Relaxed surfaces of Pt4B3 (C2/c)

Miller indices refer to the conventional cell with roughly a = 9.6 Å, b = 5.5 Å, c = 6.8 Å, beta = 90.4°. A slab's termination, or an adsorbate's site, needn't be the most stable one. Unless it was free, the lattice is the bulk crystal's, which may come from another functional.

A (10-1) slab with BPt4 beyond the crystal's formula (22 B and 32 Pt atoms), relaxed in r2SCAN:
54
Lattice="5.4436 0 0 0 11.6727 0 0 0 23.772" pbc="T T F"
B 0.358 1.677 7.477
B 2.363 7.513 7.477
Pt 2.249 2.557 7.628
Pt 0.473 8.393 7.628
Pt 1.352 5.641 7.704
Pt 1.37 11.477 7.704
Pt 4.159 0.477 7.776
Pt 4.992 3.56 7.813
Pt 4.007 6.314 7.776
Pt 3.174 9.397 7.813
B 3.033 4.447 8.138
B 5.133 10.283 8.138
B 2.477 1.051 9.055
B 0.244 6.888 9.055
B 5.189 3.375 9.869
B 2.976 9.211 9.869
Pt 3.272 4.442 10.396
Pt 4.893 10.278 10.396
Pt 4.087 1.612 10.481
Pt 0.551 5.239 10.507
Pt 4.079 7.449 10.481
Pt 2.171 11.075 10.507
Pt 1.341 2.186 10.604
Pt 1.381 8.022 10.604
B 0.271 0.406 11.157
B 2.451 6.243 11.157
B 3.045 2.866 11.886
B 5.12 8.703 11.886
B 0.271 5.326 12.615
B 2.451 11.163 12.615
Pt 1.341 3.547 13.168
Pt 1.381 9.383 13.168
Pt 0.551 0.494 13.265
Pt 4.087 4.12 13.291
Pt 2.171 6.33 13.265
Pt 4.079 9.957 13.291
Pt 3.272 1.29 13.376
Pt 4.893 7.127 13.376
B 5.189 2.358 13.903
B 2.976 8.194 13.903
B 2.477 4.681 14.717
B 0.244 10.518 14.717
B 3.033 1.286 15.634
B 5.133 7.122 15.634
Pt 4.992 2.172 15.959
Pt 4.159 5.255 15.996
Pt 3.174 8.009 15.959
Pt 4.007 11.091 15.996
Pt 1.352 0.092 16.068
Pt 2.249 3.176 16.144
Pt 1.37 5.928 16.068
Pt 0.473 9.012 16.144
B 0.358 4.056 16.295
B 2.363 9.892 16.295

A (10-1) slab with Pt8 beyond the crystal's formula (42 B and 64 Pt atoms), relaxed in r2SCAN:
106
Lattice="10.8872 0 0 0 11.6727 0 0 0 23.772" pbc="T T F"
B 0.319 1.691 7.482
B 5.74 1.692 7.5
B 7.783 7.519 7.486
Pt 2.205 2.578 7.623
B 2.211 7.471 7.636
Pt 5.877 8.412 7.619
Pt 7.635 2.579 7.654
Pt 1.313 5.593 7.738
Pt 6.733 5.658 7.705
Pt 1.335 11.496 7.733
Pt 6.766 11.503 7.731
Pt 4.107 0.47 7.798
Pt 9.568 0.475 7.768
Pt 4.937 3.582 7.819
Pt 10.382 3.578 7.822
Pt 3.955 6.348 7.8
Pt 9.392 6.33 7.777
Pt 3.112 9.384 7.836
Pt 8.571 9.426 7.805
Pt 0.382 8.302 7.92
B 8.439 4.487 8.118
B 10.554 10.256 8.122
B 2.979 4.475 8.152
B 5.088 10.283 8.181
B 2.426 1.106 9.067
B 7.904 1.062 9.059
B 5.648 6.909 9.051
B 8.423 9.229 9.846
B 5.162 3.423 9.869
B 10.659 3.469 9.858
B 2.992 9.259 9.877
Pt 9.524 1.659 10.444
Pt 3.242 4.504 10.402
Pt 8.717 4.493 10.372
Pt 9.539 7.464 10.412
Pt 4.903 10.268 10.44
Pt 10.335 10.286 10.404
Pt 4.069 1.66 10.478
Pt 6.01 5.256 10.516
Pt 0.519 5.358 10.516
Pt 4.077 7.464 10.495
Pt 2.171 11.115 10.532
Pt 7.615 11.092 10.527
Pt 1.327 2.239 10.609
Pt 6.766 2.222 10.611
Pt 6.824 8.036 10.575
Pt 1.389 8.114 10.598
B 5.685 0.437 11.139
B 0.233 0.439 11.151
B 2.382 6.327 11.197
B 7.962 6.315 11.184
B 8.488 2.919 11.846
B 3.067 2.923 11.912
B 5.121 8.65 11.926
B 10.542 8.646 11.86
B 0.34 5.242 12.575
B 5.647 5.254 12.588
B 2.489 11.13 12.621
B 7.924 11.132 12.633
Pt 0.551 0.454 13.24
Pt 5.994 0.477 13.245
Pt 1.332 3.455 13.174
Pt 6.785 3.533 13.197
Pt 1.395 9.33 13.163
Pt 6.843 9.346 13.161
Pt 8.706 1.3 13.332
Pt 9.532 4.105 13.277
Pt 2.203 6.21 13.256
Pt 7.599 6.313 13.256
Pt 4.085 9.909 13.328
Pt 9.54 9.909 13.294
Pt 3.274 1.282 13.368
Pt 4.07 4.104 13.359
Pt 4.892 7.076 13.4
Pt 10.367 7.065 13.37
B 5.186 2.34 13.926
B 10.617 2.31 13.895
B 2.95 8.1 13.914
B 8.447 8.146 13.903
B 7.961 4.66 14.721
B 0.295 10.463 14.705
B 5.705 10.507 14.713
B 3.055 1.313 15.65
B 8.521 1.286 15.591
B 10.63 7.093 15.62
B 5.17 7.082 15.654
Pt 10.497 2.185 15.936
Pt 2.34 3.267 15.852
Pt 1.387 0.073 16.039
Pt 6.843 0.066 16.041
Pt 5.038 2.143 15.967
Pt 4.217 5.239 15.995
Pt 9.654 5.221 15.972
Pt 1.409 5.976 16.034
Pt 3.227 7.991 15.95
Pt 8.672 7.987 15.953
Pt 4.041 11.094 16.004
Pt 9.502 11.099 15.974
B 0.511 4.098 16.136
Pt 6.876 5.911 16.067
Pt 0.517 8.991 16.149
Pt 5.974 8.99 16.118
Pt 7.732 3.157 16.153
B 5.826 4.049 16.286
B 2.403 9.878 16.29
B 7.869 9.876 16.272

A (10-1) slab with Pt8 beyond the crystal's formula (42 B and 64 Pt atoms), relaxed in r2SCAN:
106
Lattice="5.4436 0 0 0 23.3453 0 0 0 23.772" pbc="T T F"
B 0.297 1.678 7.465
B 0.312 13.301 7.508
B 2.323 19.172 7.486
Pt 2.178 2.564 7.618
Pt 0.434 20.06 7.623
Pt 1.288 5.543 7.732
B 2.231 7.417 7.656
Pt 2.208 14.194 7.662
Pt 1.312 17.296 7.709
Pt 1.323 23.159 7.711
Pt 4.104 0.471 7.77
Pt 4.913 3.558 7.808
Pt 1.336 11.445 7.756
Pt 4.126 12.08 7.809
Pt 4.957 15.199 7.837
Pt 3.964 17.963 7.787
Pt 3.135 21.063 7.807
Pt 3.933 6.326 7.879
Pt 0.395 8.257 7.929
Pt 3.11 9.347 7.851
B 2.972 4.465 8.11
B 2.994 16.094 8.145
B 5.097 21.957 8.143
B 5.105 10.193 8.151
B 0.205 18.56 9.046
B 2.43 1.093 9.056
B 2.455 12.685 9.085
B 5.195 3.482 9.846
B 3.018 9.209 9.884
B 5.183 15.041 9.886
B 2.951 20.915 9.861
Pt 4.063 1.684 10.441
Pt 3.281 4.515 10.363
Pt 4.907 10.24 10.442
Pt 3.256 16.117 10.397
Pt 4.872 21.964 10.394
Pt 0.562 5.339 10.534
Pt 4.112 7.425 10.462
Pt 4.078 13.272 10.483
Pt 0.536 16.917 10.505
Pt 4.061 19.138 10.478
Pt 2.146 22.784 10.507
Pt 1.317 2.255 10.6
Pt 1.398 8.096 10.6
Pt 2.184 11.062 10.563
Pt 1.329 13.853 10.63
Pt 1.364 19.699 10.584
B 0.221 0.462 11.11
B 2.456 6.35 11.211
B 0.25 12.061 11.17
B 2.434 17.923 11.158
B 3.052 2.965 11.868
B 5.113 8.604 11.904
B 3.049 14.531 11.888
B 5.116 20.383 11.884
B 0.266 5.219 12.561
B 0.288 16.992 12.614
B 2.472 22.854 12.602
B 2.5 11.107 12.662
Pt 1.393 21.061 13.142
Pt 0.537 0.506 13.209
Pt 1.323 3.473 13.172
Pt 2.16 6.23 13.238
Pt 1.405 9.314 13.172
Pt 1.357 15.215 13.188
Pt 3.258 1.329 13.33
Pt 4.053 4.144 13.31
Pt 4.102 9.884 13.331
Pt 0.576 12.13 13.264
Pt 4.104 15.777 13.293
Pt 2.186 17.997 13.267
Pt 4.087 21.642 13.289
Pt 4.884 7.054 13.409
Pt 3.293 12.95 13.378
Pt 4.909 18.797 13.375
B 5.147 2.36 13.888
B 2.97 8.087 13.926
B 5.215 14 13.911
B 2.983 19.874 13.886
B 0.292 10.476 14.716
B 2.517 16.354 14.726
B 0.267 22.23 14.686
B 3.061 1.376 15.621
B 3.068 12.957 15.629
B 5.172 18.82 15.627
B 5.193 7.104 15.662
Pt 2.327 3.312 15.843
Pt 5.056 2.222 15.921
Pt 4.232 5.243 15.893
Pt 3.208 19.715 15.935
Pt 1.386 0.124 16.016
Pt 1.434 6.026 16.04
Pt 3.252 8.011 15.964
Pt 4.061 11.098 16.002
Pt 5.03 13.852 15.965
Pt 4.201 16.952 15.985
Pt 4.04 22.834 15.963
B 0.491 4.151 16.116
Pt 1.399 11.756 16.061
Pt 2.288 14.855 16.149
Pt 1.41 17.618 16.063
Pt 0.514 20.72 16.11
Pt 0.544 9.005 16.154
B 2.425 9.89 16.307
B 0.399 15.742 16.286
B 2.41 21.613 16.264

A (10-1) slab with BPt4 beyond the crystal's formula (46 B and 64 Pt atoms), relaxed in r2SCAN:
110
Lattice="5.4436 0 0 0 23.3453 0 0 0 25.3212" pbc="T T F"
B 5.161 15.099 8.106
B 2.589 0.644 8.185
B 5.251 3.898 8.159
B 3.187 9.53 8.189
B 0.569 0.715 8.281
Pt 4.199 2.073 8.296
Pt 1.46 2.598 8.314
Pt 5.062 10.399 8.336
Pt 4.182 7.679 8.411
Pt 3.425 16.241 8.366
B 4.477 18.213 8.399
Pt 4.367 22.794 8.422
Pt 3.333 4.68 8.472
Pt 1.529 8.381 8.533
Pt 4.15 13.375 8.504
Pt 0.583 5.701 8.607
Pt 2.323 11.361 8.566
Pt 1.394 14.048 8.568
Pt 0.674 16.872 8.552
Pt 0.815 19.542 8.624
Pt 3.548 19.998 8.725
Pt 1.621 22.242 8.741
B 2.495 18.166 8.764
B 2.516 6.548 8.924
B 0.388 12.21 9.017
B 5.231 21.15 9.461
B 3.109 3.086 9.849
B 5.255 8.908 9.783
B 3.056 14.662 9.819
B 0.312 5.331 10.634
B 2.471 11.166 10.625
B 0.334 17.033 10.723
B 2.34 22.847 10.665
Pt 2.245 18.086 11.131
Pt 1.417 3.553 11.166
Pt 2.22 6.435 11.155
Pt 4.94 7.193 11.243
Pt 0.566 12.169 11.241
Pt 1.395 15.21 11.232
Pt 4.013 21.676 11.225
Pt 0.521 0.486 11.299
Pt 3.267 1.332 11.293
Pt 1.396 9.399 11.263
Pt 4.101 9.984 11.316
Pt 3.286 13.01 11.314
Pt 4.148 15.818 11.344
Pt 4.951 18.896 11.315
Pt 1.304 21.013 11.336
Pt 4.186 4.151 11.432
B 5.259 2.344 11.899
B 5.214 14.015 11.897
B 3.061 8.218 11.953
B 3.051 19.875 11.959
B 2.484 4.832 12.625
B 2.421 16.533 12.586
B 0.301 10.53 12.735
B 0.237 22.231 12.696
B 2.906 1.374 13.422
B 5.114 7.188 13.362
B 2.951 13.049 13.425
B 5.104 18.845 13.368
Pt 3.979 22.912 13.889
Pt 4.898 2.386 14.029
Pt 2.2 3.231 14.023
Pt 1.417 6.05 13.985
Pt 3.214 8.168 14.007
Pt 4.018 11.246 13.977
Pt 4.879 14.053 14.008
Pt 4.065 17.079 14.005
Pt 4.152 5.387 14.096
Pt 1.326 11.853 14.089
Pt 2.156 14.894 14.08
Pt 1.326 17.664 14.058
Pt 3.226 19.87 14.078
Pt 1.304 0.165 14.155
Pt 0.477 8.977 14.19
Pt 0.502 20.628 14.166
B 2.388 10.03 14.598
B 0.382 4.217 14.656
B 0.251 15.897 14.696
B 2.41 21.733 14.687
B 5.056 0.632 15.472
B 5.109 12.401 15.502
B 2.911 18.155 15.538
B 2.935 5.913 15.86
B 2.334 14.853 16.304
B 0.205 20.516 16.398
Pt 1.101 4.821 16.581
Pt 4.617 7.066 16.596
B 0.227 8.897 16.557
Pt 1.906 7.521 16.697
Pt 2.139 21.362 16.714
Pt 2.048 10.191 16.77
Pt 1.328 13.015 16.753
Pt 4.015 13.689 16.818
Pt 0.399 15.702 16.755
Pt 1.193 18.682 16.788
Pt 4.832 22.383 16.85
Pt 3.798 4.269 16.899
B 3.689 8.85 16.922
Pt 3.984 19.385 16.911
Pt 1.262 1.12 17.007
Pt 3.966 1.644 17.025
B 2.153 3.003 17.04
Pt 4.741 10.823 16.955
Pt 3.104 16.665 16.986
B 0.133 3.074 17.136
B 4.978 17.533 17.132
B 3.004 11.964 17.215
B 2.915 23.165 17.162

A (10-1) slab with C added as an adsorbate (36 B, 1 C and 48 Pt atoms), relaxed in r2SCAN with the first 54 atoms held:
85
Lattice="10.8854 0 0 0 11.6721 0 0 0 22.5453" pbc="T T F"
B 7.391 0.922 6.837
B 4.888 3.672 6.821
B 0.72 6.756 6.804
B 3.262 9.517 6.787
B 10.347 3.277 6.893
B 8.645 9.076 6.884
Pt 3.142 4.557 7.128
Pt 1.529 8.531 7.092
Pt 10.389 10.182 7.127
Pt 9.328 1.52 7.23
Pt 4.035 1.747 7.2
Pt 6.623 2.702 7.157
Pt 8.617 4.41 7.18
Pt 9.672 7.341 7.245
Pt 4.12 7.607 7.223
Pt 4.986 10.429 7.186
Pt 1.17 2.217 7.313
Pt 5.897 5.46 7.301
Pt 6.937 8.043 7.349
Pt 2.239 11.292 7.276
Pt 7.582 10.755 7.435
Pt 0.548 4.933 7.453
B 0.248 0.388 7.602
B 2.391 6.478 7.658
B 5.758 0.666 7.785
B 7.866 6.25 7.829
B 2.893 2.97 8.501
B 5.246 8.828 8.538
B 8.399 2.952 8.673
B 10.617 8.776 8.671
B 5.782 5.296 9.371
B 2.466 11.168 9.35
B 0.252 5.398 9.531
B 7.829 11.187 9.522
Pt 0.546 0.424 9.894
Pt 5.934 0.556 9.948
Pt 2.186 6.366 9.896
Pt 1.398 9.335 9.929
Pt 3.225 1.38 10.022
Pt 1.333 3.54 9.955
Pt 6.792 3.5 10.016
Pt 4.093 4.153 10.03
Pt 7.66 6.273 10.023
Pt 6.807 9.362 10.014
Pt 4.079 9.963 10.031
Pt 8.699 1.287 10.15
Pt 9.552 4.113 10.09
Pt 4.952 7.097 10.098
Pt 9.487 9.99 10.117
Pt 10.34 7.228 10.151
B 10.633 2.254 10.514
B 3.057 8.138 10.523
B 5.103 2.357 10.675
B 8.42 8.156 10.695
B 2.496 4.709 11.366
B 0.299 10.543 11.386
B 7.993 4.701 11.508
B 5.564 10.402 11.534
B 2.98 1.403 12.18
B 5.111 6.943 12.223
B 8.406 0.932 12.291
B 10.715 7.275 12.439
Pt 10.625 2.693 12.542
Pt 3.361 8.625 12.612
Pt 9.828 5.409 12.696
Pt 3.931 11.344 12.733
Pt 5.049 2.199 12.758
Pt 6.893 5.994 12.839
Pt 1.638 6.174 12.807
Pt 8.707 7.955 12.765
Pt 6.681 11.539 12.83
Pt 1.121 0.311 12.863
Pt 2.394 3.257 12.882
Pt 4.336 4.986 12.884
Pt 5.975 8.781 12.865
Pt 0.563 9.134 12.94
Pt 9.363 10.694 12.887
B 0.667 4.406 13.122
B 3.551 6.779 13.227
B 2.259 10.281 13.194
Pt 7.919 3.554 13.281
B 6.019 4.007 13.316
B 7.7 9.686 13.311
B 9.968 0.852 13.535
C 8.869 1.839 13.477

A (10-1) slab with C added as an adsorbate (36 B, 1 C and 48 Pt atoms), relaxed in r2SCAN with the first 54 atoms held:
85
Lattice="10.8854 0 0 0 11.6721 0 0 0 22.5453" pbc="T T F"
B 7.391 0.922 6.837
B 4.888 3.672 6.821
B 0.72 6.756 6.804
B 3.262 9.517 6.787
B 10.347 3.277 6.893
B 8.645 9.076 6.884
Pt 3.142 4.557 7.128
Pt 1.529 8.531 7.092
Pt 10.389 10.182 7.127
Pt 9.328 1.52 7.23
Pt 4.035 1.747 7.2
Pt 6.623 2.702 7.157
Pt 8.617 4.41 7.18
Pt 9.672 7.341 7.245
Pt 4.12 7.607 7.223
Pt 4.986 10.429 7.186
Pt 1.17 2.217 7.313
Pt 5.897 5.46 7.301
Pt 6.937 8.043 7.349
Pt 2.239 11.292 7.276
Pt 7.582 10.755 7.435
Pt 0.548 4.933 7.453
B 0.248 0.388 7.602
B 2.391 6.478 7.658
B 5.758 0.666 7.785
B 7.866 6.25 7.829
B 2.893 2.97 8.501
B 5.246 8.828 8.538
B 8.399 2.952 8.673
B 10.617 8.776 8.671
B 5.782 5.296 9.371
B 2.466 11.168 9.35
B 0.252 5.398 9.531
B 7.829 11.187 9.522
Pt 0.546 0.424 9.894
Pt 5.934 0.556 9.948
Pt 2.186 6.366 9.896
Pt 1.398 9.335 9.929
Pt 3.225 1.38 10.022
Pt 1.333 3.54 9.955
Pt 6.792 3.5 10.016
Pt 4.093 4.153 10.03
Pt 7.66 6.273 10.023
Pt 6.807 9.362 10.014
Pt 4.079 9.963 10.031
Pt 8.699 1.287 10.15
Pt 9.552 4.113 10.09
Pt 4.952 7.097 10.098
Pt 9.487 9.99 10.117
Pt 10.34 7.228 10.151
B 10.633 2.254 10.514
B 3.057 8.138 10.523
B 5.103 2.357 10.675
B 8.42 8.156 10.695
B 2.496 4.758 11.336
B 7.959 4.627 11.381
B 0.274 10.561 11.406
B 5.562 10.456 11.532
B 8.243 0.858 12.119
B 2.954 1.447 12.199
B 5.125 7.005 12.252
B 10.698 7.235 12.49
Pt 10.687 2.76 12.564
Pt 3.379 8.586 12.615
Pt 3.908 11.371 12.682
Pt 1.114 0.322 12.808
Pt 5.122 2.24 12.766
Pt 1.634 6.173 12.839
Pt 8.775 8.053 12.772
Pt 2.486 3.356 12.857
C 7.898 4.415 12.887
Pt 4.571 4.93 12.93
Pt 6.906 6.268 12.945
Pt 6.021 8.887 12.867
Pt 0.555 9.134 12.924
Pt 9.392 10.865 12.943
Pt 9.834 5.365 12.956
Pt 6.651 11.568 12.953
B 6.415 3.939 13.126
B 3.587 6.673 13.135
B 2.252 10.276 13.128
B 0.741 4.432 13.31
B 9.869 1.096 13.352
Pt 8.149 2.386 13.4
B 7.75 9.759 13.352

A (10-1) slab with O added as an adsorbate (36 B, 1 O and 48 Pt atoms), relaxed in r2SCAN with the first 54 atoms held:
85
Lattice="10.8854 0 0 0 11.6721 0 0 0 22.5453" pbc="T T F"
B 7.391 0.922 6.837
B 4.888 3.672 6.821
B 0.72 6.756 6.804
B 3.262 9.517 6.787
B 10.347 3.277 6.893
B 8.645 9.076 6.884
Pt 3.142 4.557 7.128
Pt 1.529 8.531 7.092
Pt 10.389 10.182 7.127
Pt 9.328 1.52 7.23
Pt 4.035 1.747 7.2
Pt 6.623 2.702 7.157
Pt 8.617 4.41 7.18
Pt 9.672 7.341 7.245
Pt 4.12 7.607 7.223
Pt 4.986 10.429 7.186
Pt 1.17 2.217 7.313
Pt 5.897 5.46 7.301
Pt 6.937 8.043 7.349
Pt 2.239 11.292 7.276
Pt 7.582 10.755 7.435
Pt 0.548 4.933 7.453
B 0.248 0.388 7.602
B 2.391 6.478 7.658
B 5.758 0.666 7.785
B 7.866 6.25 7.829
B 2.893 2.97 8.501
B 5.246 8.828 8.538
B 8.399 2.952 8.673
B 10.617 8.776 8.671
B 5.782 5.296 9.371
B 2.466 11.168 9.35
B 0.252 5.398 9.531
B 7.829 11.187 9.522
Pt 0.546 0.424 9.894
Pt 5.934 0.556 9.948
Pt 2.186 6.366 9.896
Pt 1.398 9.335 9.929
Pt 3.225 1.38 10.022
Pt 1.333 3.54 9.955
Pt 6.792 3.5 10.016
Pt 4.093 4.153 10.03
Pt 7.66 6.273 10.023
Pt 6.807 9.362 10.014
Pt 4.079 9.963 10.031
Pt 8.699 1.287 10.15
Pt 9.552 4.113 10.09
Pt 4.952 7.097 10.098
Pt 9.487 9.99 10.117
Pt 10.34 7.228 10.151
B 10.633 2.254 10.514
B 3.057 8.138 10.523
B 5.103 2.357 10.675
B 8.42 8.156 10.695
B 2.472 4.636 11.395
B 0.241 10.589 11.404
B 7.964 4.707 11.512
B 5.633 10.441 11.532
B 3.094 1.387 12.211
B 8.339 1.302 12.343
B 5.093 7.005 12.27
B 10.667 7.213 12.492
Pt 3.401 8.546 12.643
Pt 5.054 2.182 12.749
Pt 10.414 2.337 12.661
Pt 9.718 5.335 12.711
Pt 4.007 11.271 12.736
Pt 6.758 -0.001 12.828
Pt 1.319 0.258 12.82
Pt 1.516 6.004 12.817
Pt 6.829 5.954 12.844
Pt 8.701 8.031 12.764
Pt 9.45 11.188 12.816
Pt 2.26 3.165 12.899
Pt 4.24 4.919 12.881
Pt 6.053 8.878 12.877
Pt 0.508 9.154 12.891
Pt 7.836 3.218 12.962
B 0.436 4.144 13.051
B 7.856 9.879 13.134
B 6.015 4.004 13.191
B 3.439 6.684 13.183
B 2.303 10.19 13.177
B 10.577 0.655 14.266
O 10.533 0.966 15.457

A (10-1) slab with O added as an adsorbate (36 B, 1 O and 48 Pt atoms), relaxed in r2SCAN with the first 54 atoms held:
85
Lattice="10.8854 0 0 0 11.6721 0 0 0 22.5453" pbc="T T F"
B 7.391 0.922 6.837
B 4.888 3.672 6.821
B 0.72 6.756 6.804
B 3.262 9.517 6.787
B 10.347 3.277 6.893
B 8.645 9.076 6.884
Pt 3.142 4.557 7.128
Pt 1.529 8.531 7.092
Pt 10.389 10.182 7.127
Pt 9.328 1.52 7.23
Pt 4.035 1.747 7.2
Pt 6.623 2.702 7.157
Pt 8.617 4.41 7.18
Pt 9.672 7.341 7.245
Pt 4.12 7.607 7.223
Pt 4.986 10.429 7.186
Pt 1.17 2.217 7.313
Pt 5.897 5.46 7.301
Pt 6.937 8.043 7.349
Pt 2.239 11.292 7.276
Pt 7.582 10.755 7.435
Pt 0.548 4.933 7.453
B 0.248 0.388 7.602
B 2.391 6.478 7.658
B 5.758 0.666 7.785
B 7.866 6.25 7.829
B 2.893 2.97 8.501
B 5.246 8.828 8.538
B 8.399 2.952 8.673
B 10.617 8.776 8.671
B 5.782 5.296 9.371
B 2.466 11.168 9.35
B 0.252 5.398 9.531
B 7.829 11.187 9.522
Pt 0.546 0.424 9.894
Pt 5.934 0.556 9.948
Pt 2.186 6.366 9.896
Pt 1.398 9.335 9.929
Pt 3.225 1.38 10.022
Pt 1.333 3.54 9.955
Pt 6.792 3.5 10.016
Pt 4.093 4.153 10.03
Pt 7.66 6.273 10.023
Pt 6.807 9.362 10.014
Pt 4.079 9.963 10.031
Pt 8.699 1.287 10.15
Pt 9.552 4.113 10.09
Pt 4.952 7.097 10.098
Pt 9.487 9.99 10.117
Pt 10.34 7.228 10.151
B 10.633 2.254 10.514
B 3.057 8.138 10.523
B 5.103 2.357 10.675
B 8.42 8.156 10.695
B 2.502 4.762 11.38
B 0.251 10.55 11.376
B 8.023 4.683 11.506
B 5.692 10.381 11.674
B 2.985 1.416 12.226
B 8.51 1.246 12.418
B 10.594 7.313 12.504
Pt 10.29 2.727 12.621
Pt 3.192 8.418 12.592
Pt 5.935 8.424 12.57
Pt 3.949 11.238 12.609
Pt 4.922 2.246 12.739
Pt 4.177 5.257 12.693
Pt 9.66 5.479 12.744
Pt 6.725 0.208 12.769
Pt 1.232 0.296 12.797
Pt 2.241 3.311 12.846
Pt 8.635 8.095 12.763
Pt 7.638 3.17 12.907
Pt 9.206 10.794 12.923
Pt 1.489 6.197 12.958
Pt 0.456 9.195 12.956
B 7.306 9.889 13.003
B 5.823 4.074 13.134
Pt 6.841 5.895 13.066
B 2.277 10.19 13.098
B 10.165 0.85 13.173
B 0.487 4.401 13.177
B 3.309 6.74 13.913
B 5.237 7.01 13.935
O 4.238 7.063 14.906

A (10-1) slab (36 B and 48 Pt atoms), relaxed in r2SCAN with the first 54 atoms held:
84
Lattice="10.8854 0 0 0 11.6721 0 0 0 22.5453" pbc="T T F"
B 7.391 0.922 6.837
B 4.888 3.672 6.821
B 0.72 6.756 6.804
B 3.262 9.517 6.787
B 10.347 3.277 6.893
B 8.645 9.076 6.884
Pt 3.142 4.557 7.128
Pt 1.529 8.531 7.092
Pt 10.389 10.182 7.127
Pt 9.328 1.52 7.23
Pt 4.035 1.747 7.2
Pt 6.623 2.702 7.157
Pt 8.617 4.41 7.18
Pt 9.672 7.341 7.245
Pt 4.12 7.607 7.223
Pt 4.986 10.429 7.186
Pt 1.17 2.217 7.313
Pt 5.897 5.46 7.301
Pt 6.937 8.043 7.349
Pt 2.239 11.292 7.276
Pt 7.582 10.755 7.435
Pt 0.548 4.933 7.453
B 0.248 0.388 7.602
B 2.391 6.478 7.658
B 5.758 0.666 7.785
B 7.866 6.25 7.829
B 2.893 2.97 8.501
B 5.246 8.828 8.538
B 8.399 2.952 8.673
B 10.617 8.776 8.671
B 5.782 5.296 9.371
B 2.466 11.168 9.35
B 0.252 5.398 9.531
B 7.829 11.187 9.522
Pt 0.546 0.424 9.894
Pt 5.934 0.556 9.948
Pt 2.186 6.366 9.896
Pt 1.398 9.335 9.929
Pt 3.225 1.38 10.022
Pt 1.333 3.54 9.955
Pt 6.792 3.5 10.016
Pt 4.093 4.153 10.03
Pt 7.66 6.273 10.023
Pt 6.807 9.362 10.014
Pt 4.079 9.963 10.031
Pt 8.699 1.287 10.15
Pt 9.552 4.113 10.09
Pt 4.952 7.097 10.098
Pt 9.487 9.99 10.117
Pt 10.34 7.228 10.151
B 10.633 2.254 10.514
B 3.057 8.138 10.523
B 5.103 2.357 10.675
B 8.42 8.156 10.695
B 2.484 4.695 11.377
B 0.269 10.547 11.377
B 7.995 4.678 11.545
B 5.638 10.497 11.509
B 3.02 1.4 12.212
B 5.131 6.979 12.259
B 8.496 1.17 12.384
B 10.64 7.262 12.443
Pt 10.336 2.716 12.595
Pt 3.306 8.57 12.611
Pt 4.988 2.191 12.746
Pt 9.718 5.435 12.727
Pt 3.951 11.282 12.7
Pt 6.767 0.039 12.828
Pt 1.217 0.311 12.797
Pt 6.856 5.898 12.849
Pt 1.56 6.131 12.816
Pt 8.647 8.029 12.77
Pt 7.743 3.089 12.912
Pt 2.272 3.237 12.869
Pt 4.263 4.949 12.895
Pt 5.902 8.889 12.851
Pt 0.499 9.137 12.917
Pt 9.358 10.789 12.959
B 0.541 4.372 13.146
B 10.164 0.89 13.242
B 5.997 3.976 13.221
B 3.497 6.731 13.209
B 2.24 10.247 13.159
B 7.624 9.801 13.258

A (10-1) slab (36 B and 48 Pt atoms), relaxed in HSE06+D4 with the first 54 atoms held:
84
Lattice="10.8854 0 0 0 11.6721 0 0 0 22.5453" pbc="T T F"
B 7.391 0.922 6.837
B 4.888 3.672 6.821
B 0.72 6.756 6.804
B 3.262 9.517 6.787
B 10.347 3.277 6.893
B 8.645 9.076 6.884
Pt 3.142 4.557 7.128
Pt 1.529 8.531 7.092
Pt 10.389 10.182 7.127
Pt 9.328 1.52 7.23
Pt 4.035 1.747 7.2
Pt 6.623 2.702 7.157
Pt 8.617 4.41 7.18
Pt 9.672 7.341 7.245
Pt 4.12 7.607 7.223
Pt 4.986 10.429 7.186
Pt 1.17 2.217 7.313
Pt 5.897 5.46 7.301
Pt 6.937 8.043 7.349
Pt 2.239 11.292 7.276
Pt 7.582 10.755 7.435
Pt 0.548 4.933 7.453
B 0.248 0.388 7.602
B 2.391 6.478 7.658
B 5.758 0.666 7.785
B 7.866 6.25 7.829
B 2.893 2.97 8.501
B 5.246 8.828 8.538
B 8.399 2.952 8.673
B 10.617 8.776 8.671
B 5.782 5.296 9.371
B 2.466 11.168 9.35
B 0.252 5.398 9.531
B 7.829 11.187 9.522
Pt 0.546 0.424 9.894
Pt 5.934 0.556 9.948
Pt 2.186 6.366 9.896
Pt 1.398 9.335 9.929
Pt 3.225 1.38 10.022
Pt 1.333 3.54 9.955
Pt 6.792 3.5 10.016
Pt 4.093 4.153 10.03
Pt 7.66 6.273 10.023
Pt 6.807 9.362 10.014
Pt 4.079 9.963 10.031
Pt 8.699 1.287 10.15
Pt 9.552 4.113 10.09
Pt 4.952 7.097 10.098
Pt 9.487 9.99 10.117
Pt 10.34 7.228 10.151
B 10.633 2.254 10.514
B 3.057 8.138 10.523
B 5.103 2.357 10.675
B 8.42 8.156 10.695
B 2.485 4.722 11.338
B 0.264 10.571 11.341
B 7.992 4.705 11.507
B 5.649 10.528 11.456
B 3.023 1.462 12.169
B 5.141 7.043 12.217
B 8.509 1.228 12.34
B 10.659 7.334 12.393
Pt 10.341 2.78 12.558
Pt 9.739 5.503 12.598
Pt 3.319 8.621 12.568
Pt 3.958 11.337 12.588
Pt 6.786 0.099 12.742
Pt 1.23 0.374 12.734
Pt 4.988 2.246 12.711
Pt 1.575 6.204 12.744
Pt 8.669 8.091 12.737
Pt 2.286 3.286 12.82
Pt 4.269 5.006 12.812
Pt 6.856 5.962 12.782
Pt 5.91 8.939 12.802
Pt 7.75 3.129 12.865
Pt 0.506 9.192 12.873
Pt 9.371 10.849 12.884
B 0.561 4.447 12.996
B 2.249 10.312 13.025
B 6.012 4.044 13.087
B 3.508 6.778 13.146
B 7.628 9.87 13.136
B 10.184 0.944 13.161
